Relaxed surfaces of Ag5Au4Zn2 (C2/m)

Miller indices refer to the conventional cell with roughly a = 9.1 Å, b = 4.1 Å, c = 10.3 Å, beta = 105.3°. A slab's termination, or an adsorbate's site, needn't be the most stable one. Unless it was free, the lattice is the bulk crystal's, which may come from another functional.

A (31-2) slab (25 Ag, 20 Au and 10 Zn atoms), relaxed in r2SCAN:
55
Lattice="7.5751 0 0 0.6683 10.3916 0 0 0 23.7924" pbc="T T F"
Ag 3.335 0.514 7.076
Ag 4.928 5.195 7.135
Ag 7.113 7.165 7.142
Au 0.639 1.407 7.243
Ag 7.64 4.241 7.165
Ag 2.245 6.234 7.18
Au 4.446 8.119 7.243
Au 6.711 9.968 7.233
Zn 5.528 2.35 7.349
Au 2.828 3.27 7.258
Zn 1.784 9.1 7.327
Ag 1.652 4.666 9.522
Ag 6.555 5.676 9.491
Ag 3.826 6.584 9.535
Au 1.134 7.584 9.517
Zn 6.015 8.52 9.521
Au 4.817 0.949 9.586
Zn 2.194 1.852 9.57
Au 7.072 2.77 9.626
Ag 4.367 3.768 9.582
Au 3.347 9.474 9.585
Ag 8.179 10.387 9.641
Au 5.45 7.008 11.796
Zn 2.774 7.917 11.827
Au 1.6 0.398 11.889
Ag 1.123 3.204 11.906
Ag 5.991 4.125 11.901
Ag 3.287 5.098 11.891
Ag 0.581 6.019 11.886
Au 7.679 8.825 11.904
Ag 4.974 9.807 11.896
Zn 6.505 1.306 11.966
Au 3.829 2.215 11.996
Ag 4.912 5.455 14.211
Au 2.206 6.454 14.166
Zn 7.085 7.371 14.222
Au 4.462 8.274 14.206
Ag 1.768 9.227 14.152
Au 6.6 10.141 14.207
Zn 3.263 0.703 14.272
Au 0.569 1.639 14.275
Ag 5.452 2.639 14.257
Ag 2.723 3.547 14.301
Ag 7.627 4.557 14.271
Zn 3.751 6.874 16.443
Zn 7.495 0.123 16.465
Au 4.833 1.104 16.55
Au 6.451 5.953 16.534
Au 1.065 7.816 16.55
Ag 7.033 2.989 16.613
Ag 1.639 4.982 16.628
Au 3.236 9.647 16.559
Ag 2.166 2.058 16.65
Ag 4.351 4.028 16.658
Ag 5.943 8.709 16.716

A (113) slab (25 Ag, 20 Au and 10 Zn atoms), relaxed in r2SCAN:
55
Lattice="4.9351 0 0 -2.404 15.8973 0 0 0 23.875" pbc="T T F"
Ag 3.416 2.888 7.09
Ag 0.888 13.067 7.15
Au 0.97 1.455 7.246
Ag 3.325 8.539 7.188
Ag 0.882 9.988 7.197
Ag -1.587 11.558 7.165
Au -1.578 14.54 7.2
Zn 3.33 0.047 7.304
Au 0.965 4.299 7.329
Zn 3.323 5.718 7.392
Au 0.896 7.106 7.363
Au -0.804 9.999 9.545
Ag 1.621 11.494 9.454
Ag -0.818 12.924 9.536
Au 4.035 1.453 9.569
Zn 1.566 2.842 9.581
Au 3.955 4.268 9.617
Zn 1.604 8.588 9.576
Ag 1.639 14.449 9.552
Ag -0.812 15.876 9.64
Au -0.973 7.136 9.657
Ag 1.472 5.715 9.802
Au 2.374 10.014 11.798
Zn -0.012 11.461 11.824
Au 2.399 12.883 11.829
Ag 2.371 1.403 11.929
Ag -0.067 2.858 11.941
Ag -0.084 8.59 11.938
Ag -0.101 14.321 11.934
Ag 2.396 15.776 11.946
Au 2.369 4.296 12.046
Zn -0.156 5.718 12.051
Au 2.394 7.165 12.077
Ag -1.64 11.464 14.073
Ag 0.644 1.303 14.235
Au 0.805 10.043 14.219
Ag 3.129 2.73 14.323
Ag 0.65 4.255 14.339
Au 0.636 7.181 14.33
Zn 3.163 8.591 14.299
Au 0.813 12.911 14.258
Zn -1.734 14.337 14.294
Au 0.732 15.726 14.306
Ag 3.146 5.685 14.421
Au -1.064 10.073 16.512
Zn 1.445 11.461 16.483
Au -1.133 12.88 16.546
Zn 3.842 1.235 16.571
Au -1.138 15.724 16.629
Au 1.411 2.639 16.675
Ag 3.88 4.113 16.725
Ag 1.419 5.621 16.71
Ag -1.05 7.191 16.678
Ag 1.443 8.64 16.687
Ag 1.352 14.291 16.785

A (112) slab (20 Ag, 16 Au and 8 Zn atoms), relaxed in r2SCAN:
44
Lattice="4.9351 0 0 -0.731 13.244 0 0 0 25.4647" pbc="T T F"
Ag 3.29 11.111 7.402
Ag 0.801 12.502 7.599
Au 4.007 0.65 7.779
Zn 1.66 1.962 8.121
Au 4.317 3.361 8.284
Ag 1.842 4.78 8.284
Au 4.334 6.116 8.704
Au 4.02 8.865 8.91
Zn 1.703 7.529 8.962
Ag 1.517 10.255 9.402
Ag 4.106 11.675 9.938
Ag 2.387 0.002 10.136
Ag -0.063 1.446 10.378
Au 2.385 2.963 10.52
Zn -0.008 4.39 10.772
Au 2.459 5.794 10.973
Ag 0.015 7.315 11.224
Au 2.501 8.632 11.555
Zn -0.023 10.016 11.987
Au 2.37 11.363 12.161
Ag -0.129 12.833 12.416
Ag 3.116 1.017 12.637
Ag 0.71 2.548 12.828
Ag 3.224 3.976 13.049
Au 0.724 5.446 13.304
Zn 3.118 6.793 13.477
Au 0.594 8.177 13.91
Ag 3.08 9.494 14.241
Au 0.636 11.015 14.491
Zn 3.102 12.419 14.692
Au 1.441 0.602 14.945
Ag 3.889 2.12 15.087
Ag 1.438 3.563 15.329
Ag 3.923 5.134 15.527
Ag 1.577 6.554 16.062
Zn 1.391 9.281 16.503
Au 4.01 7.944 16.555
Au 3.696 10.693 16.761
Au 4.444 0.204 17.181
Ag 1.253 12.029 17.181
Zn 2.166 1.603 17.343
Au 4.753 2.915 17.686
Ag 2.294 4.307 17.866
Ag -0.196 5.699 18.062

A (20-5) slab (25 Ag, 20 Au and 10 Zn atoms), relaxed in r2SCAN:
55
Lattice="4.0636 0 0 -2.0318 22.0572 0 0 0 22.6963" pbc="T T F"
Ag 2.031 6.181 7.009
Ag 0.001 3.941 7.055
Au 0.005 8.386 7.125
Ag 2.031 1.754 7.184
Zn 2.034 10.296 7.249
Ag 2.029 14.223 7.246
Au 0 12.12 7.306
Ag 2.031 21.721 7.284
Zn 2.03 17.977 7.37
Au -0.002 16.299 7.456
Au -0.002 19.665 7.458
Ag 2.033 4.018 9.02
Ag 0.001 6.057 8.99
Au 0 1.874 9.103
Ag 2.033 8.125 9.09
Ag 0.001 10.142 9.306
Au 2.033 12.241 9.322
Zn 0 14.161 9.315
Zn 0 21.888 9.262
Au 2.031 16.004 9.49
Au 2.03 19.961 9.501
Ag -0.001 18.001 9.724
Zn 0.003 3.991 11.026
Au 2.032 1.972 11.096
Au 2.031 6.019 11.057
Ag -0.001 8.007 11.187
Ag 0 0 11.348
Ag 2.032 9.991 11.317
Ag 0 12.066 11.379
Ag 2.032 14.05 11.509
Au 0.001 16.038 11.639
Au 0 20.085 11.6
Zn 2.029 18.066 11.67
Ag 2.033 4.056 12.972
Au 0.002 2.096 13.195
Au 0.001 6.053 13.206
Zn 2.032 0.169 13.434
Zn 2.032 7.896 13.381
Au -0.001 9.816 13.375
Ag 2.031 11.915 13.391
Ag -0.002 13.932 13.607
Au 2.032 20.183 13.594
Ag 2.031 16 13.706
Ag -0.001 18.04 13.676
Au 2.034 2.393 15.238
Au 2.034 5.758 15.24
Zn 0.002 4.08 15.327
Ag 0.001 0.336 15.413
Au 2.032 9.937 15.391
Zn -0.002 11.761 15.447
Ag 0.003 7.834 15.45
Ag 0 20.303 15.513
Au 2.027 13.671 15.571
Ag 2.031 18.116 15.641
Ag 0 15.876 15.688
